Relaxed structures: Pm-3m NdZn(110) on Pm-3m Sr3BiN(110)

2 cells of NdZn(110) on 1 of Sr3BiN(110), with [1-10] along [001]; the film is strained by +0.9% and +0.9% in the plane and −0.8% along its normal. The learned potential PET-MAD placed the film on the substrate, for up to three pairs of terminations. DFT then relaxed up to 6 Å on each side of the interface, with the rest of the substrate held and the rest of the film rigid, and the same atoms of each slab alone.

The interface (6 Bi, 6 N, 10 Nd, 18 Sr and 10 Zn atoms), relaxed in r2SCAN+rVV10:
50
Lattice="5.2091 0 0 0 7.3668 0 0 0 48" pbc="T T F"
Sr 2.605 2.093 6.921
Sr 0.003 7.148 8.245
N 2.601 0.215 8.314
Bi 0.001 3.574 8.453
Sr 2.607 5.397 9.981
Sr 2.605 1.712 10.33
Bi 0 0 12.008
Sr 0 3.683 12.008
N 2.605 3.683 12.008
Sr 2.605 1.842 13.849
Sr 2.605 5.525 13.849
Sr 0 0 15.691
N 2.605 0 15.691
Bi 0 3.683 15.691
Sr 2.605 1.842 17.533
Sr 2.605 5.525 17.533
Bi 0 0 19.375
Sr 0 3.683 19.375
N 2.605 3.683 19.375
Sr 2.605 1.842 21.216
Sr 2.605 5.525 21.216
Sr 0.001 0.037 23.014
Bi 0.001 3.633 23.095
N 2.606 7.329 23.084
Sr 2.606 5.458 24.721
Sr 2.607 1.702 25.067
Bi 0.003 7.263 26.443
Sr 0.003 3.516 27.042
N 2.608 3.585 27.314
Sr 2.608 6.048 28.124
Nd 2.608 2.708 29.427
Zn 0.007 0.413 29.99
Zn 0.007 4.885 30.281
Nd 2.611 6.46 31.216
Nd 0.006 2.604 32.337
Zn 2.611 4.122 33
Zn 2.611 1.211 33.22
Nd 0.01 6.352 33.212
Zn 0.007 0.948 35.675
Nd 2.611 2.789 35.675
Zn 0.007 4.631 35.675
Nd 2.611 6.473 35.675
Nd 0.006 2.781 38.245
Nd 0.006 6.465 38.245
Zn 2.613 0.949 38.501
Zn 2.613 4.632 38.501
Zn 0.005 0.952 40.797
Zn 0.005 4.635 40.797
Nd 2.611 2.796 41.038
Nd 2.611 6.48 41.038

The strained slab of Pm-3m NdZn(110) alone (10 Nd and 10 Zn atoms), relaxed in r2SCAN+rVV10:
20
Lattice="5.2091 0 0 0 7.3668 0 0 0 24" pbc="T T F"
Zn 0.071 0.848 6.922
Zn 0.071 4.531 6.922
Nd 2.676 2.69 6.982
Nd 2.676 6.373 6.982
Zn 2.675 0.848 9.422
Nd 0.07 2.689 9.402
Zn 2.675 4.532 9.422
Nd 0.07 6.373 9.402
Zn 0.07 0.849 11.993
Nd 2.675 2.69 11.993
Zn 0.07 4.532 11.993
Nd 2.675 6.374 11.993
Nd 0.069 2.682 14.564
Nd 0.069 6.366 14.564
Zn 2.676 0.85 14.819
Zn 2.676 4.533 14.819
Zn 0.068 0.853 17.116
Zn 0.068 4.536 17.116
Nd 2.674 2.698 17.356
Nd 2.674 6.381 17.356
